Relaxed structures: amorphous Ti45Ta30Zr25 oxide

A learned potential made each cell by melting and quenching, and DFT then relaxed it at 0 K.

A cell of the glass, with its volume free (O69Ta10Ti14Zr8), relaxed in r2SCAN+rVV10:
101
Lattice="10.8434 0 0 0 10.8434 0 0 0 10.8434" pbc="T T T"
Ti 0.691 2.618 0.137
O 5.377 7.266 0.089
O 0.864 9.714 0.157
O 5.504 1.201 0.328
Zr 1.9 5.719 0.322
O 6.899 9.627 0.253
Zr 8.721 4.316 0.413
O 7.439 5.874 0.362
Ti 7.172 7.825 0.479
O 9.236 7.885 0.493
O 5.366 4.352 0.655
Ti 3.58 1.09 0.866
O 1.71 1.491 0.985
O 9.893 2.572 1.184
O 0.857 4.209 1.283
Ta 5.965 2.705 1.42
Ti 1.388 8.705 1.646
O 7.651 1.13 1.739
O 3.975 2.59 1.667
O 0.709 6.922 1.715
O 9.508 5.513 2.005
O 4.231 10.637 2.032
O 7.672 3.641 2.084
O 2.726 5.565 2.336
O 7.506 7.675 2.257
Ta 9.452 7.426 2.477
O 3.074 8.176 2.487
O 10.658 8.958 2.717
Ta 8.941 2.213 2.8
O 1.859 10.196 2.781
Zr 0.583 5 3.137
O 5.902 2.209 3.234
O 9.856 0.663 3.254
Ti 3.83 6.622 3.356
Ta 3.653 9.802 3.59
O 10.148 3.434 3.89
O 5.214 5.499 3.86
O 5.011 8.459 3.977
O 10.441 6.541 4.128
O 8.718 8.249 4.217
O 1.89 1.382 4.331
Zr 0.495 10.704 4.26
O 7.018 10.508 4.475
O 4.465 0.433 4.692
O 8.078 2.25 4.708
Ta 6.28 1.312 4.833
O 1.664 4.512 4.864
O 2.996 6.806 4.917
Zr 6.783 8.512 5.057
O 2.38 9.538 5.236
O 4.768 3.138 5.263
Zr 3.201 1.921 5.598
Ti 5.307 4.923 5.585
Ti 9.906 7.714 5.583
O 10.7 9.355 5.756
O 10.74 1.22 5.915
Ta 9.703 2.697 5.869
O 6.079 6.718 6.008
Ti 2.05 5.741 6.078
O 0.745 7.16 6.42
O 8.322 7.584 6.542
O 6.093 1.52 6.735
O 10.547 4.143 6.715
O 6.825 4.511 6.682
O 6.117 9.37 6.741
O 3.768 5.049 6.781
Ti 1.629 8.858 6.753
O 3.511 0.447 7.083
O 8.624 2.426 7.38
O 2.4 2.665 7.461
Ta 7.179 6.341 7.645
O 2.903 7.926 7.778
O 1.645 5.281 7.934
Zr 5.302 10.663 7.885
O 1.344 10.2 8.063
O 9.266 5.975 8.157
Zr 6.924 2.838 8.312
Ti 2.231 1.006 8.443
Ta 3.218 4.157 8.514
Ti 10.678 4.858 8.46
O 5.439 6.619 8.49
O 4.912 3.401 8.713
O 10.231 8.792 8.717
O 6.762 0.77 8.961
O 7.185 4.818 9.06
O 7.692 7.565 9.232
O 4.649 9.412 9.347
O 0.636 1.338 9.43
Ta 3.927 7.724 9.398
Ti 9.563 7.397 9.54
Ti 0 10.344 9.608
O 10.059 3.712 9.727
O 3.372 0.959 9.75
O 3.641 5.624 9.833
O 1.993 3.733 9.989
O 0.182 6.159 9.971
O 9.23 0.143 10.253
Ti 5.814 5.519 10.253
O 7.434 2.711 10.5
O 2.572 7.727 10.746
Ta 7.468 0.504 10.758

A cell of the glass, with its volume free (O71Ta10Ti15Zr8), relaxed in r2SCAN+rVV10:
104
Lattice="11.0093 0 0 0 11.0093 0 0 0 11.0093" pbc="T T T"
Ta 0.744 0.653 0.244
O 10.853 9.666 0.5
O 5.733 1.095 0.837
O 3.616 8.706 0.999
O 9.088 5.926 1.124
O 8.505 8.419 1.231
O 7.889 10.834 1.178
O 2.034 1.584 1.329
O 0.977 5.705 1.482
O 5.785 7.057 1.471
Zr 2.129 3.539 1.601
O 3.992 4.599 1.688
O 10.406 0.737 1.797
Ti 9.456 9.952 1.777
O 0.087 3.433 2.09
Ta 7.592 7.13 2.226
O 5.54 9.952 2.435
Ta 10.365 5.254 2.472
Ti 6.239 0.676 2.584
Ti 4.915 5.691 2.68
Ta 4.01 8.94 2.816
O 6.793 5.337 2.98
O 8.97 4.006 3.09
O 4.866 1.611 3.242
O 7.769 1.69 3.157
Zr 9.814 2.106 3.223
O 9.229 6.656 3.438
O 3.958 7.119 3.448
O 9.822 9.358 3.435
O 2.469 9.754 3.496
O 2.503 3.59 3.654
O 7.196 8.15 3.734
O 0.314 5.332 4.098
Ti 7.531 4.217 4.352
O 4.742 4.846 4.528
O 9.456 0.679 4.735
O 0.323 2.423 4.705
Ti 9.395 8.088 4.704
O 6.747 10.838 4.681
Zr 4.346 2.702 4.801
O 4.545 9.558 4.824
O 6.436 2.86 5.012
Ta 1.312 4.087 5.124
O 2.999 1.037 5.251
Ti 7.707 1.27 5.268
O 8.863 2.993 5.369
Ta 2.774 10.134 5.431
Ta 6.405 9.041 5.534
O 0.864 10.334 5.479
O 8.024 5.314 5.676
O 2.241 5.874 5.723
Ti 4.151 6.144 5.744
O 5.484 7.365 5.688
O 10.742 7.489 5.719
Ti 10.979 0.797 5.898
O 8.26 8.714 5.988
O 2.814 3.438 6.136
O 2.641 8.398 6.383
O 0.027 4.369 6.744
O 4.758 1.989 6.81
Ta 9.064 4.134 6.938
Zr 1.203 7.211 7
O 7.572 1.146 7.103
O 9.935 0.115 7.158
Ti 2.829 1.817 7.194
O 0.97 1.815 7.251
O 6.139 9.675 7.291
O 4.482 5.482 7.403
O 3.005 10.873 7.45
O 7.276 3.649 7.658
O 6.723 7.22 8.007
O 9.677 2.728 8.243
O 8.924 5.601 8.197
O 0.313 8.674 8.304
Zr 6.041 2.06 8.353
Ti 9.074 0.887 8.522
O 1.649 5.677 8.53
O 2.752 2.961 8.632
Zr 6.533 5.341 8.573
Ti 7.032 8.794 8.698
Zr 0.712 3.453 8.797
O 8.456 10.041 9
Ti 3.545 10.433 9.149
O 5.25 3.704 9.245
O 3.874 8.685 9.196
Zr 3.581 4.952 9.293
O 5.046 0.465 9.366
O 8.682 7.821 9.569
O 10.427 0.127 9.689
O 7.532 1.348 9.713
Ta 10.189 9.12 9.665
O 5.116 6.203 9.915
O 10.669 4.8 10.048
Ta 9.196 6.019 10.12
O 0.432 2.226 10.344
O 7.511 5.247 10.319
O 6.154 9.129 10.328
O 2.159 10.821 10.265
O 10.863 7.306 10.467
O 2.111 4.239 10.635
O 2.877 6.701 10.589
Ti 1.221 6.06 10.663
Ti 4.549 7.807 10.661
Ti 6.683 0.07 10.79

A cell of the glass, with its volume free (O71Ta10Ti15Zr8), relaxed in r2SCAN+rVV10:
104
Lattice="10.6795 0 0 0 10.6795 0 0 0 10.6795" pbc="T T T"
O 3.874 8.77 0.028
O 8.789 6.947 0.165
Zr 3.832 0.335 0.307
Ta 9.273 5.063 0.253
O 0.445 5.696 0.351
O 10.051 10.125 0.524
O 5.774 3.543 0.697
O 1.248 8.101 0.948
O 0.516 1.628 1.232
O 7.572 1.616 1.15
O 2.208 4.15 1.344
O 4.335 5.562 1.334
Ti 4.851 7.442 1.251
O 7.8 9.18 1.304
Ti 1.019 9.794 1.442
Ti 6.738 0.082 1.469
O 7.986 4.837 1.757
Ta 1.991 6.149 1.801
O 10.15 4.171 1.881
O 5.085 0.924 1.974
O 6.424 6.81 1.963
O 2.786 10.335 1.955
Ta 1.03 3.018 2.358
Zr 6.072 4.757 2.419
O 3.199 7.505 2.404
O 5.162 8.883 2.565
O 0.6 6.482 3.005
Zr 7.302 8.259 3.208
O 8.823 6.827 3.309
Ti 9.212 4.989 3.425
Ti 3.475 9.189 3.354
O 1.15 9.299 3.364
O 1.963 1.951 3.538
O 6.874 10.399 3.539
O 5.009 3.283 3.748
O 2.604 5.128 3.69
O 5.193 5.868 3.948
O 9.036 9.237 3.937
Zr 5.287 1.227 3.972
O 0.151 3.782 4.041
O 7.414 1.886 4.19
O 7.663 4.357 4.219
O 10.066 0.932 4.255
O 3.614 0.151 4.365
Zr 10.452 7.82 4.45
Ti 8.497 0.276 4.727
Zr 1.316 0.404 4.722
Ta 4.29 4.71 5.046
Ti 1.198 4.999 5.031
O 3.443 8.535 5.13
O 9.94 5.687 5.164
O 6.936 7.887 5.204
O 1.418 6.881 5.535
Ta 7.224 3.07 5.707
O 2.608 3.845 5.753
O 0.439 9.422 5.753
O 5.616 1.64 6.037
O 5.757 4.191 6.198
O 1.327 1.428 6.392
O 3.913 6.118 6.383
O 8.579 9.71 6.416
O 8.157 1.417 6.478
Ta 2.868 7.612 6.634
O 8.608 3.866 6.741
O 9.628 7.495 6.748
Ti 7.635 8.003 6.79
O 0.636 4.517 6.951
Ti 9.506 5.384 7.062
Ta 1.784 2.906 7.45
O 7.738 6.148 7.494
Ta 10.467 9.116 7.586
O 3.556 2.355 7.735
Ti 5.045 1.35 7.849
O 6.084 7.842 7.834
O 1.732 9.203 7.789
Ti 8.06 0.248 7.904
O 6.29 10.39 7.875
O 1.669 6.833 8.128
O 10.075 0.145 8.258
O 3.762 8.132 8.378
O 4.11 0.007 8.848
O 8.348 8.975 8.8
O 0.698 2.321 8.884
O 6.084 2.383 8.912
O 9.958 5.311 8.933
Ta 6.385 6.123 8.945
O 2.354 4.215 9.028
O 4.916 5.074 8.953
Ti 5.271 9.131 9.064
Ti 1.167 5.543 9.245
O 0.072 8.298 9.393
O 8.2 1.142 9.491
Ta 2.154 8.381 9.652
O 7.463 4.847 9.883
Zr 10.194 1.329 10.079
O 5.905 7.464 10.234
O 1.827 10.236 10.327
Ti 7.236 2.76 10.357
O 9.163 3.162 10.387
O 2.586 6.466 10.429
Zr 3.878 4.099 10.501
Ti 9.01 8.669 10.488
O 3.447 2.205 10.64
O 5.849 10.309 10.591

A cell of the glass, with its volume free (O69Ta10Ti14Zr8), relaxed in r2SCAN+rVV10:
101
Lattice="10.7467 0 0 0 10.7467 0 0 0 10.7467" pbc="T T T"
O 1.378 4.81 0.023
O 1.142 10.12 0.069
O 3.862 3.501 0.338
Zr 8.855 7.269 0.441
O 6.282 1.365 0.481
O 8.291 3.476 0.502
Ti 0.382 1.133 0.553
O 9.528 0.448 0.701
O 3.449 0.631 0.811
O 4.461 8.432 0.988
O 1.763 7.26 1.238
O 9.776 5.503 1.34
O 10.694 2.86 1.456
O 3.946 5.706 1.499
O 7.358 7.32 1.798
O 7.552 10.219 1.815
O 10.04 8.12 2.001
Ti 3.796 3.714 2.234
Ti 6.39 0.951 2.33
Ti 3.416 7.581 2.333
O 0.796 0.481 2.412
Zr 9.669 10.017 2.416
O 2.546 2.313 2.499
Ta 2.86 0.281 2.621
O 7.925 1.896 2.63
Zr 8.642 3.768 2.648
O 1.71 4.618 2.632
O 2.581 9.198 2.741
Zr 0.396 6.326 2.832
O 5.241 2.717 2.864
O 4.821 10.715 2.971
O 6.916 4.896 3.132
Ti 6.503 6.67 3.176
Ta 0.85 3.06 3.315
O 4.796 7.287 3.509
O 10.268 4.591 3.68
O 2.237 6.813 3.746
O 9.914 2.25 3.911
O 3.935 4.589 3.927
O 9.309 10.436 4.242
O 6.74 0.587 4.305
O 3.024 0.619 4.546
O 10.065 7.019 4.468
Ti 8.474 1.256 4.612
O 7.673 3.234 4.774
O 7.216 7.294 4.758
Ti 5.032 0.065 4.909
Zr 5.541 3.696 4.862
O 1.765 2.78 4.964
Ti 3.234 5.995 5.059
O 4.992 1.805 5.636
O 5.624 9.24 5.577
O 5.157 5.768 5.663
Ti 8.82 7.191 5.725
O 1.762 5.444 6.01
O 3.538 7.656 5.964
O 1.428 9.347 6.12
Ta 2.847 1.806 6.23
Ti 5.664 7.5 6.181
O 8.868 5.262 6.304
O 9.071 8.922 6.256
O 3.777 3.641 6.414
O 8.581 1.517 6.471
Ti 8.287 3.488 6.508
O 10.274 3.308 6.567
O 3.726 10.678 6.713
Ta 0.099 5.134 6.844
O 6.41 3.819 6.865
O 1.276 1.39 7.147
O 10.314 7.004 7.21
Ta 10.722 8.927 7.19
O 7.11 6.944 7.295
Ta 3.117 9.009 7.27
O 4.833 8.1 7.905
Zr 10.137 1.605 7.957
Ta 4.83 3.494 8.063
O 3.531 2.02 8.329
O 1.601 8.369 8.35
O 10.307 10.369 8.273
O 8.68 3.333 8.562
O 0.362 4.791 8.583
O 3.808 4.898 8.784
Ti 7.168 5.9 8.819
O 5.858 2.01 8.869
O 6.293 4.363 9.322
O 3.491 9.734 9.254
O 8.255 1.06 9.396
O 8.739 5.812 9.681
O 0.169 2.216 9.778
Ti 7.402 2.683 9.824
Zr 4.458 0.815 9.875
O 3.234 7.159 9.9
Ta 4.923 8.338 9.922
O 5.924 9.999 9.881
O 6.33 7.047 9.963
O 10.666 7.613 10.112
O 8.376 8.97 10.225
Zr 10.2 4.193 10.392
Ta 1.54 8.349 10.378
Ta 3.124 5.239 10.558
Ti 7.697 10.535 10.632

A cell of the glass, with its volume free (O66Ta8Ti15Zr8), relaxed in r2SCAN+rVV10:
97
Lattice="10.4369 0 0 0 10.4369 0 0 0 10.4369" pbc="T T T"
Zr 9.261 8.667 0.076
O 2.834 7.282 0.188
O 0.866 9.264 0.267
O 5.448 1.214 0.48
O 7.532 4.434 0.497
O 0.547 5.536 0.547
O 5.611 6.187 0.495
O 8.548 6.719 0.476
O 9.74 3.223 0.551
O 7.65 9.86 0.775
Ti 6.642 2.687 0.903
Zr 1.818 0.481 0.959
O 2.919 4.428 0.978
O 10.01 0.84 1.117
Zr 4.714 8.082 1.301
O 3.563 9.784 1.449
O 5.061 3.628 1.541
Ta 1.905 6.104 1.666
Ta 7.272 6.006 1.782
O 1.615 2.437 1.921
O 7.73 2.055 2.143
O 9.481 8.927 2.122
Ti 10.176 2.532 2.274
O 3.794 6.51 2.291
O 6.409 7.603 2.38
Zr 8.153 0.074 2.745
Ta 3.333 3.356 2.676
O 1.059 7.38 2.724
O 4.072 1.649 2.946
O 1.879 0.163 3.005
O 9.759 4.077 3.036
O 8.748 6.511 3.046
O 7.039 4.735 3.233
O 6.234 10.203 3.225
O 1.99 4.911 3.268
Ti 3.685 10.322 3.348
O 9.821 1.272 3.65
O 4.334 8.494 3.673
Ta 9.989 8.038 3.829
O 4.399 4.415 4.001
Ti 4.17 6.536 4.127
O 8.253 8.905 4.246
Ti 9.031 5.117 4.331
O 2.191 2.664 4.523
O 6.544 2.221 4.678
Zr 6.275 8.727 4.668
Ti 6.201 3.943 4.784
O 0.435 9.36 4.753
Zr 1.031 0.842 4.928
O 5.728 6.678 4.927
O 10.039 6.598 5.168
O 2.983 10.328 5.153
Zr 1.906 4.491 5.372
O 2.851 6.676 5.355
O 10.326 4.177 5.494
O 7.847 4.495 5.639
O 5.318 10.309 5.798
O 7.939 0.338 6.014
O 10.297 1.908 6.442
O 3.801 4.81 6.428
Ta 6.334 1.445 6.539
O 5.567 3.321 6.566
O 6.98 8.333 6.652
Ti 9.177 3.516 6.895
O 9.794 8.457 6.891
O 1.709 0.404 7.035
Ta 3.575 10.203 7.018
O 1.462 5.549 7.132
O 4.317 8.377 7.191
O 7.778 2.493 7.321
O 2.331 3.065 7.341
Ta 3.409 6.464 7.344
Ti 0.086 6.797 7.397
Ta 8.405 9.556 7.391
O 4.408 1.413 7.545
O 1.943 7.762 7.673
Ti 4.14 3.498 7.779
Ti 1.069 1.939 7.895
O 9.29 5.397 7.907
O 6.583 0.112 8.119
O 5.339 6.382 8.091
Ti 6.015 7.996 8.253
O 10.001 3.109 8.602
O 3.371 5.133 8.855
O 7.802 8.356 8.943
O 9.372 10.401 8.914
O 2.961 9.774 8.97
O 0.054 7.414 9.199
O 5.165 3.466 9.354
Ti 1.894 8.386 9.449
O 1.21 1.473 9.674
O 7.668 1.789 9.949
O 5.425 8.834 9.923
Ti 6.447 0.124 10.004
Ti 9.516 1.658 9.954
Zr 9.378 4.976 9.962
Ti 4.499 4.786 10.415

A cell of the glass, with its volume free (O69Ta10Ti14Zr8), relaxed in r2SCAN+rVV10:
101
Lattice="10.8512 0 0 0 10.8512 0 0 0 10.8512" pbc="T T T"
O 9.635 1.125 0.018
O 6.219 4.289 0.377
Ti 4.173 10.359 0.439
O 0.301 6.149 0.648
O 0.935 2.305 0.722
Ti 7.884 5.059 0.698
Zr 2.784 6.592 0.726
O 4.251 2.851 0.752
Ta 10.79 8.054 0.944
Zr 6.041 8.009 1.052
O 2.909 0.606 1.204
O 3.852 8.622 1.236
O 8.762 3.7 1.467
O 0.813 9.651 1.528
Ta 2.517 2.692 1.598
O 4.704 6.372 1.612
O 5.631 10.454 1.554
Zr 9.735 1.883 1.788
Ti 4.887 4.455 1.77
O 2.88 4.585 1.796
O 7.742 8.927 1.883
O 7.4 6.295 2.018
O 1.925 7.255 2.571
Ti 1.787 10.71 2.562
O 9.953 7.816 2.654
O 8.397 0.704 2.81
Ti 6.908 10.349 2.797
O 0.234 0.639 3.123
O 5.359 3.541 3.181
O 5.794 8.374 3.154
O 2.348 1.947 3.281
O 10.712 3.123 3.299
Zr 3.836 7.915 3.38
Zr 7.973 7.582 3.594
O 2.85 9.789 3.733
O 9.258 5.811 3.956
O 4.271 6.027 4.037
Zr 0.391 6.892 4.035
O 6.248 0.914 4.118
O 1.217 5.084 4.236
O 7.906 2.974 4.262
Ta 9.461 4.005 4.424
O 7.656 9.648 4.451
Ti 0.759 1.773 4.616
Ti 5.787 2.707 4.827
Ta 8.093 0.86 4.961
O 0.809 8.679 4.959
O 9.889 1.532 5.194
O 6.65 7.156 5.303
O 3.598 8.102 5.444
O 9.227 7.919 5.457
O 1.777 0.487 5.561
O 4.233 2.268 5.556
O 5.956 4.401 5.698
Ta 5.094 6.006 5.692
Ti 2.353 9.415 5.692
O 1.712 2.872 5.879
Ti 1.354 4.764 6.025
O 10.226 4.099 6.069
O 0.54 6.509 6.104
O 7.096 1.957 6.297
O 3.204 5.262 6.383
O 8.29 10.691 6.544
Zr 7.622 8.725 6.571
Ta 2.933 1.558 6.848
Ti 10.621 8.035 6.772
O 3.56 10.496 6.975
O 1.077 9.288 7.273
O 5.693 8.969 7.525
O 4.929 6.452 7.593
O 9.215 8.692 7.913
Ti 7.859 1.467 7.957
O 4.599 1.575 8.004
O 1.357 4.899 7.986
O 7.376 7.11 7.972
O 9.721 1.385 8.159
O 2.462 7.474 8.249
O 1.83 1.773 8.382
Ta 3.19 5.704 8.378
O 10.436 6.716 8.48
Ta 4.999 10.537 8.48
O 6.867 0.134 8.614
O 4.206 4.109 8.852
O 7.19 2.777 9.004
Ti 5.727 7.489 8.965
Ti 1.82 9.077 9.048
Ti 8.746 7.267 9.223
Ta 0.13 1.447 9.492
O 3.377 9.92 9.508
O 10.688 3.463 9.611
Ta 0.233 5.236 9.623
O 0.721 10.493 9.61
Zr 5.333 2.803 9.736
O 4.267 6.706 9.94
O 2.159 5.294 10.135
O 9.056 5.53 10.119
O 5.608 9.082 10.076
O 5.013 0.784 10.24
O 6.989 6.967 10.362
O 1.577 8.052 10.592
O 9.425 8.37 10.618
